Relaxed structures: amorphous Al30Si30Mg26P14 oxide

A learned potential made each cell by melting and quenching, and DFT then relaxed it at 0 K.

A cell of the glass, with its volume free (Al11Mg10O61P5Si11), relaxed in r2SCAN+rVV10:
98
Lattice="10.6965 0 0 0 10.6965 0 0 0 10.6965" pbc="T T T"
O 9.67 2.471 0.212
Si 1.711 0.949 0.279
Al 10.33 4.175 0.423
O 3.355 6.43 0.392
Si 7.44 0.032 0.514
Mg 7.659 5.981 0.649
O 7.991 9.213 0.664
O 0.968 10.265 0.675
O 5.84 10.503 0.682
O 5.778 5.132 0.843
Mg 1.324 6.59 0.753
O 5.778 7.524 0.775
O 10.279 8.119 0.815
Si 5.646 3.487 0.968
O 4.078 3.148 1.064
O 8.789 4.494 1.219
O 1.152 4.566 1.245
Si 4.721 6.38 1.239
O 8.133 0.902 1.646
O 1.786 1.88 1.573
Al 8.368 2.775 1.583
Al 2.443 3.492 1.678
Mg 4.149 0.732 1.807
Si 8.997 8.51 1.75
O 6.636 3.005 2.167
O 8.379 7.094 2.206
O 3.313 9.698 2.317
O 1.944 7.517 2.669
O 4.511 6.294 2.85
O 9.238 9.505 2.95
P 2.424 8.879 3.22
O 8.929 2.365 3.286
O 2.923 4.099 3.269
Al 8.659 0.412 3.362
O 4.094 1.847 3.455
O 1.162 9.686 3.659
Al 8.062 6.75 3.941
O 7.326 5.183 4.006
P 3.92 3.194 4.071
Mg 2.809 6.21 4.106
O 7.179 0.066 4.246
Mg 7.135 3.294 4.2
O 5.162 4.044 4.217
Al 5.678 5.843 4.187
O 6.504 7.488 4.306
O 3.195 8.551 4.531
O 10.017 0.593 4.656
Al 10.004 2.399 4.661
O 0.871 3.074 4.671
Mg 5.237 8.769 4.792
O 9.396 6.932 5.008
Si 0.496 10.209 5.076
O 6.286 2.078 5.414
P 6.451 0.601 5.535
O 3.224 3.092 5.479
O 1.811 5.225 5.509
O 4.447 6.186 5.515
O 5.067 10.592 5.454
O 8.929 3.082 5.799
P 1.753 3.75 5.754
O 1.604 0.301 5.904
O 10.647 8.989 6.003
Mg 3.347 10.058 6.305
Si 9.718 7.692 6.368
O 4.569 8.38 6.694
O 7.224 0.174 6.764
P 4.615 6.862 6.916
O 1.428 3.23 7.118
O 8.376 8.246 7.124
Si 8.843 2.96 7.401
O 6.03 6.47 7.411
Mg 1.348 1.338 7.646
O 10.352 6.738 7.55
O 9.745 1.66 7.915
O 7.346 2.828 7.903
O 3.566 6.426 7.894
O 2.811 0.021 8.079
O 9.474 4.302 8.053
Al 7.279 7.378 8.211
Mg 8.164 9.962 8.168
Si 9.718 5.75 8.685
O 5.21 0.794 8.784
Al 6.54 1.845 9.015
O 6.795 8.777 9.098
Si 3.908 10.695 9.229
O 8.268 6.346 9.278
Mg 3.106 7.496 9.404
O 10.003 10.017 9.441
Al 9.87 1.212 9.63
O 0.987 1.495 9.638
O 7.861 0.692 9.742
O 4.176 9.131 9.68
O 1.362 8.067 9.85
O 10.642 5.521 9.991
O 6.35 2.831 10.403
Si 0.311 9.128 10.399
Al 5.731 8.914 10.462
O 3.295 0.67 10.624

A cell of the glass, with its volume free (Al11Mg9O60P5Si11), relaxed in r2SCAN+rVV10:
96
Lattice="10.3998 0 0 0 10.3998 0 0 0 10.3998" pbc="T T T"
Mg 5.326 6.287 0.055
P 2.714 6.448 0.093
O 0.507 9.78 0.162
Mg 4.281 0.19 0.314
O 3.585 7.652 0.466
O 3.649 5.251 0.606
O 6.653 2.376 0.659
Si 10.363 5.556 0.909
O 9.443 6.865 0.864
O 1.478 6.278 0.982
O 2.458 0.959 1.162
Al 7.745 7.179 1.281
O 7.867 8.951 1.256
Mg 9.817 9.078 1.523
O 5.982 6.829 1.795
Si 5.907 2.76 1.999
O 4.278 2.977 1.967
O 4.868 9.865 1.969
O 10.151 4.617 2.173
Al 3.696 4.658 2.327
O 9.495 0.389 2.444
Mg 4.114 8.108 2.364
Al 2.631 2.065 2.545
O 6.397 4.224 2.521
O 7.912 6.287 2.919
O 2.16 8.018 2.93
O 2.35 3.841 3.021
O 6.13 1.63 3.112
Si 6.272 5.749 3.083
O 0.809 2.13 3.172
O 4.485 5.892 3.347
O 10.161 7.872 3.52
Al 5.039 0.157 3.56
P 10.342 0.887 3.565
Al 0.673 4.157 3.561
O 3.445 1.089 3.882
P 1.211 7.417 3.948
O 0.969 10.254 3.993
O 1.233 5.917 4.131
Al 8.588 7.3 4.17
O 7.258 8.429 4.325
O 4.166 8.973 4.347
Mg 7.481 1.614 4.448
Al 2.506 9.686 4.64
O 9.394 1.289 4.714
O 6.431 5.668 4.789
O 6.147 0.248 5.083
O 0.019 3.823 5.155
Mg 4.833 7.168 5.177
O 1.691 8.085 5.305
Mg 3.329 2.047 5.584
O 7.628 3.187 5.579
Si 6.835 9.285 5.608
O 8.948 6.765 5.732
O 5.031 3.76 5.789
Si 6.611 4.389 5.851
O 2.37 0.304 6.161
O 2.537 3.81 6.152
Mg 9.495 2.416 6.359
O 8.166 9.719 6.436
Al 0.902 4.46 6.482
O 3.74 6.122 6.454
O 5.885 8.384 6.553
Si 3.888 4.55 6.677
O 0.648 6.106 7.089
Si 9.62 6.905 7.149
Mg 2.271 7.266 7.235
O 6.787 5.086 7.263
O 9.951 0.659 7.446
O 4.092 1.396 7.428
O 10.053 8.502 7.501
Si 2.978 0.073 7.625
P 9.169 9.811 7.628
O 0.344 3.353 7.705
O 3.484 8.914 7.66
O 4.068 3.848 8.187
Al 5.118 8.403 8.152
O 6.152 2.475 8.303
O 8.601 6.407 8.266
P 4.66 2.43 8.524
O 5.418 6.723 8.51
Si 7.016 6.061 8.621
O 8.349 9.727 8.894
O 2.339 0.345 9.043
O 2.448 6.397 9.032
O 8.701 2.824 9.068
Si 10.234 3.221 9.247
O 5.583 9.542 9.423
Al 7.143 3.184 9.62
O 6.763 4.898 9.8
O 4.227 1.983 9.856
O 7.133 7.308 9.949
O 10.39 4.671 9.957
O 0.67 2.117 10.069
Al 7.196 9.118 10.06
Si 1.356 0.678 10.365

A cell of the glass, with its volume free (Al11Mg10O61P5Si11), relaxed in r2SCAN+rVV10:
98
Lattice="10.5978 0 0 0 10.5978 0 0 0 10.5978" pbc="T T T"
Si 4.101 3.885 0.188
Mg 2.24 6.98 0.19
O 4.837 2.438 0.44
Si 1.704 10.179 0.533
Si 7.305 10.529 0.46
O 10.556 2.237 0.901
O 4.064 7.649 0.898
O 7.94 9.059 0.936
O 1.531 8.656 0.965
O 7.932 3.457 1.192
O 1.748 0.585 1.842
O 4.049 4.303 1.779
O 6.805 0.638 1.867
O 1.767 6.045 1.858
Si 0.959 1.968 2.159
Al 4.907 2.775 2.239
Si 8.539 8.755 2.438
O 1.926 3.169 2.492
Mg 0.934 7.645 2.532
P 7.664 3.945 2.614
O 7.532 5.463 2.609
Al 3.926 8.028 2.579
Al 2.508 4.768 2.668
O 9.53 7.457 2.689
O 5.109 9.36 2.934
O 9.328 10.061 2.861
Si 5.698 0.268 3.007
O 6.333 3.329 3.042
O 4.548 1.356 3.115
O 2.502 8.206 3.524
O 7.379 8.198 3.515
O 0.12 1.76 3.566
O 8.685 3.519 3.664
Al 8.272 6.608 3.712
O 4.972 7.116 3.975
O 3.356 5.231 4.145
Al 10.061 0.251 4.168
O 6.559 0.059 4.422
Al 5.833 8.7 4.593
Al 9.903 2.886 4.885
P 4.444 5.945 4.911
O 0.667 4.234 4.982
O 8.87 1.196 5.111
O 8.524 5.868 5.206
O 0.449 9.855 5.188
O 5.573 5.079 5.37
Mg 2.395 8.508 5.375
Si 7.332 0.973 5.583
O 4.464 9.426 5.575
Mg 7.416 4.313 5.778
O 6.584 2.34 5.907
O 3.124 3.048 5.879
O 8.839 8.671 5.918
Si 1.614 3.378 6.02
O 0.648 7.421 5.998
O 3.74 6.702 6.092
O 0.606 2.062 6.179
Mg 10.188 5.686 6.193
O 6.54 8.173 6.178
Si 10.443 8.777 6.294
O 9.163 3.545 6.466
Mg 4.743 2.414 6.612
O 7.356 10.483 6.822
P 7.639 8.921 6.905
O 2.454 9.747 6.971
Si 4.052 9.858 7.099
Mg 1.053 0.407 7.264
O 1.18 4.075 7.532
O 4.508 0.721 7.66
O 10.438 9.548 7.687
Al 10.2 2.973 7.788
Al 4.197 6.959 7.791
O 5.679 6.043 8.042
O 4.915 3.615 8.13
O 9.716 5.924 8.089
O 4.485 8.652 8.19
O 7.897 8.605 8.329
O 0.319 1.561 8.638
P 5.744 4.707 8.754
O 2.953 6.324 8.83
O 7.173 4.25 8.905
Al 1.989 4.864 8.897
O 9.362 2.984 9.419
Mg 9.519 9.313 9.381
P 10.028 6.25 9.535
Mg 4.523 1.034 9.646
O 0.741 5.49 9.926
O 10.295 7.677 9.882
O 2.775 3.726 9.95
Si 10.084 1.483 10.108
O 8.535 0.656 10.23
Al 8.327 4.109 10.223
O 5.19 4.955 10.199
Mg 4.562 8.96 10.199
O 5.965 10.346 10.194
O 3.087 10.396 10.271
O 0.264 10.548 10.395
O 8.934 5.699 10.467

A cell of the glass, with its volume free (Al11Mg9O60P5Si11), relaxed in r2SCAN+rVV10:
96
Lattice="10.6127 0 0 0 10.6127 0 0 0 10.6127" pbc="T T T"
Al 3.105 6.136 0.03
Al 1.123 8.387 0.036
Al 0.032 5.5 0.397
O 1.418 6.674 0.467
O 7.156 7.388 0.672
O 0.511 3.955 0.803
P 7.594 5.92 0.852
Mg 6.264 3.379 1.104
O 9.096 5.899 1.129
O 6.182 9.839 1.087
O 4.283 6.619 1.202
O 0.364 9.29 1.33
Si 9.733 10.397 1.307
O 4.371 0.809 1.715
O 10.265 1.218 1.757
O 6.78 1.588 1.887
Al 0.499 2.716 1.942
P 5.87 0.382 2.021
O 6.927 5.165 2.056
O 2.14 2.286 2.331
Mg 7.248 8.657 2.346
O 8.672 10.043 2.481
O 4.698 3.231 2.551
Si 3.637 1.981 2.654
Si 4.174 6.873 2.773
Mg 1.446 8.732 3.008
O 3.322 8.197 3.086
O 0.376 7.138 3.167
O 9.95 3.109 3.302
O 8.401 7.409 3.257
O 5.888 10.316 3.412
Mg 8.871 1.251 3.497
O 3.797 5.525 3.565
O 5.674 7.213 3.566
Mg 7.311 5.793 3.907
P 9.718 7.04 3.923
Al 4.764 4.181 4.036
O 3.828 1.397 4.159
O 9.367 5.51 4.199
Mg 3.86 9.806 4.162
O 1.923 10.061 4.271
Si 9.933 3.999 4.62
O 6.43 4.145 4.741
O 7.381 1.618 4.968
O 10.066 0.886 5.053
O 0.77 4.098 5.304
Si 5.566 7.49 5.253
O 9.798 7.762 5.263
Al 1.082 0.356 5.414
O 5.105 8.977 5.5
Mg 6.332 10.609 5.488
O 3.965 3.736 5.629
O 7.088 7.067 5.625
Si 7.28 3.04 5.737
O 8.813 3.602 5.693
Al 3.748 1.906 5.836
O 4.645 6.356 5.937
O 8.008 9.713 6.215
O 2.102 1.504 6.345
Al 8.388 8.033 6.29
Al 9.33 0.212 6.502
O 4.996 0.977 6.514
Si 3.906 5.118 6.621
Si 0.983 4.639 6.829
O 2.362 5.469 6.836
O 0.376 9.967 6.785
O 10.391 5.739 6.991
O 6.794 2.962 7.303
O 0.953 3.5 7.933
O 8.743 7.364 7.869
O 2.652 9.141 7.929
O 9.199 1.021 7.991
O 4.656 4.747 7.989
O 8.296 4.925 8.026
Al 1.839 2.022 8.069
P 9.357 5.982 8.128
Si 1.121 9.791 8.237
Mg 5.565 1.443 8.264
O 3.529 2.423 8.467
O 1.334 0.62 8.91
Al 7.318 3.745 8.93
O 4.913 8.998 9
O 6.905 0.281 9.079
O 3.376 7.014 9.112
P 3.497 8.545 9.118
Si 4.207 3.725 9.188
O 0.356 8.732 9.152
Si 8.359 0.976 9.364
O 10.143 5.941 9.396
O 5.63 3.094 9.723
O 8.17 2.508 9.867
Mg 6.566 9.153 9.95
O 3.335 4.457 10.285
O 7.147 5.022 10.304
O 2.787 9.006 10.423
O 9.02 10.52 10.456

A cell of the glass, with its volume free (Al11Mg10O61P5Si11), relaxed in r2SCAN+rVV10:
98
Lattice="10.5496 0 0 0 10.5496 0 0 0 10.5496" pbc="T T T"
O 7.224 2.082 0.034
O 10.216 3.348 0.226
O 5.351 5.043 0.416
Al 6.831 8.633 0.364
Mg 3.259 8.369 0.531
Al 3.427 2.407 0.732
O 5.261 7.807 0.764
O 6.645 10.27 0.767
O 0.93 0.11 0.898
Mg 9.453 10.002 1.044
O 8.351 8.129 1.057
O 2.895 3.997 1.248
O 10.219 5.686 1.185
Mg 1.65 5.973 1.257
Si 7.125 1.093 1.412
P 9.733 4.193 1.357
O 8.209 4.449 1.408
Si 5.192 6.294 1.416
Al 8.308 6.387 1.494
O 1.55 7.947 1.628
O 8.627 1.094 2.027
O 3.252 1.335 2.102
O 6.016 1.863 2.235
O 6.528 6.127 2.32
Al 1.695 0.622 2.422
Mg 6.564 3.812 2.394
O 3.856 6.134 2.375
O 10.14 3.679 2.733
Si 3.422 4.554 2.725
O 9.977 9.324 2.888
Si 0.871 8.491 2.962
O 4.701 3.765 3.213
O 0.67 1.651 3.274
O 8.688 6.562 3.314
O 2.031 4.61 3.528
O 1.911 9.681 3.504
Mg 4.632 1.735 3.641
Al 9.36 2.067 3.61
O 7.241 9.484 3.763
O 7.831 3.122 3.851
O 0.627 7.257 3.988
Al 1.14 3.187 4.057
Si 8.798 9.713 4.147
Mg 6.885 6.431 4.201
Si 9.641 7.03 4.504
O 9.1 0.63 4.641
O 4.451 10.252 4.551
O 2.717 2.433 4.936
Al 5.936 9.285 4.958
Al 2.863 9.73 5.031
O 9.173 8.455 5.146
O 10.353 3.006 5.173
Si 7.021 3.327 5.243
O 5.759 7.583 5.24
O 5.799 2.208 5.277
O 6.44 4.841 5.286
O 9.381 5.925 5.658
O 2.554 8.235 5.838
O 3.329 5.844 5.986
O 2.146 0.347 6.139
P 2.593 1.791 6.327
Mg 5.311 6.036 6.399
O 7.901 2.889 6.517
O 6.296 10.146 6.469
P 2.471 6.917 6.566
Al 5.639 1.183 6.673
Al 9.604 2.96 6.723
O 0.982 6.535 6.756
O 3.985 1.757 7.095
Si 10.06 5.921 7.127
O 1.787 2.63 7.285
O 9.315 10.18 7.376
O 10.077 4.416 7.674
O 6.597 6.258 7.93
O 2.919 7.156 8.044
Mg 7.47 10.054 8.008
O 9.254 6.927 8.126
O 9.965 1.907 8.166
O 6.307 1.218 8.401
P 9.925 0.384 8.512
Mg 3.346 3.182 8.517
O 4.408 5.059 8.534
O 6.587 3.624 8.815
Si 7.766 7.007 8.775
O 0.861 10.537 8.794
O 1.997 4.645 9.017
Mg 0.575 3.335 9.085
Si 3.056 5.835 9.069
O 7.225 8.507 9.137
Al 6.061 5.207 9.351
P 6.226 2.327 9.476
O 9.104 0.131 9.766
O 2.225 1.945 9.99
O 4.752 2.406 9.996
Si 1.842 0.322 10.077
O 7.575 6.136 10.149
O 3.126 9.967 10.112
O 2.976 6.571 10.471

A cell of the glass, with its volume free (Al11Mg9O60P5Si11), relaxed in r2SCAN+rVV10:
96
Lattice="10.486 0 0 0 10.486 0 0 0 10.486" pbc="T T T"
O 8.006 6.112 0.004
Al 9.545 2.463 0.175
O 5.951 7.751 0.188
Mg 2.54 9.801 0.276
O 4.66 2.529 0.358
O 4.477 9.999 0.387
Mg 6.045 1.029 0.653
O 0.274 10.372 0.719
O 1.34 5.812 0.772
P 4.507 3.996 0.871
Si 5.423 8.93 1.136
O 8.424 1.48 1.163
O 0.578 2.285 1.227
O 10.159 7.871 1.314
Si 1.186 7.242 1.542
O 3.192 4.1 1.613
O 2.338 8.348 1.622
O 6.723 9.843 1.627
P 0.803 0.852 1.813
O 5.587 4.432 1.864
O 2.288 0.521 1.97
Mg 1.581 4.613 2.478
O 6.348 1.951 2.641
O 4.964 8.462 2.625
Si 8.011 1.671 2.712
Mg 8.856 7.513 2.811
O 8.865 5.641 2.858
O 0.013 0.703 3.081
O 1.172 6.592 3.08
Mg 3.243 9.453 3.09
O 8.832 3.007 3.17
Al 6.379 9.526 3.377
Al 5.258 4.447 3.587
Si 8.37 4.479 3.786
O 4.952 0.125 3.873
O 7.865 0.494 3.865
Si 5.463 1.66 4.043
O 7.489 8.355 4.045
O 4.479 2.94 4.232
O 1.004 3.925 4.218
O 6.856 4.291 4.22
Mg 0.372 2.04 4.416
O 10.061 8.229 4.393
O 4.42 5.659 4.497
Si 0.978 7.434 4.476
O 2.234 8.469 4.653
O 2.065 1.196 4.955
O 9.187 4.673 5.259
Al 8.599 8.586 5.402
O 6.234 1.729 5.488
Si 0.403 4.729 5.491
O 9.368 2.063 5.592
O 0.989 6.236 5.573
Al 7.916 1.11 5.688
Si 4.849 6.13 5.972
O 6.467 6.014 6.117
O 4.355 7.602 6.347
Al 2.973 8.576 6.26
P 2.429 1.024 6.384
Mg 4.832 3.06 6.396
O 8.162 9.991 6.399
O 8.743 7.307 6.564
O 3.248 10.249 6.644
Al 9.111 3.418 6.738
O 0.339 3.943 6.894
O 0.992 0.86 7.123
O 3.143 2.177 7.052
O 4.29 5.003 7.069
Si 7.638 6.34 7.154
O 1.637 8.17 7.336
O 7.868 2.268 7.391
O 8.295 4.934 7.799
O 5.382 2.721 8.258
O 6.865 7.12 8.365
Mg 8.127 9.996 8.362
P 0.64 0.74 8.649
O 0.607 6.234 8.645
P 1.626 7.367 8.621
Si 6.856 2.241 8.676
Al 3.704 5.193 8.732
O 10.195 10 8.743
O 3.026 6.82 8.899
O 10.245 1.895 9.08
Mg 3.505 2.302 9.098
O 2.42 4.042 9.158
O 2.013 0.703 9.339
O 6.871 0.735 9.277
Al 8.39 4.726 9.591
O 7.657 3.152 9.813
Al 1.008 4.882 9.77
O 1.259 8.333 9.777
O 8.393 8.647 9.835
Si 7.307 7.405 9.895
O 4.71 4.925 10.135
O 9.948 4.155 10.178
Al 10.079 8.965 10.364
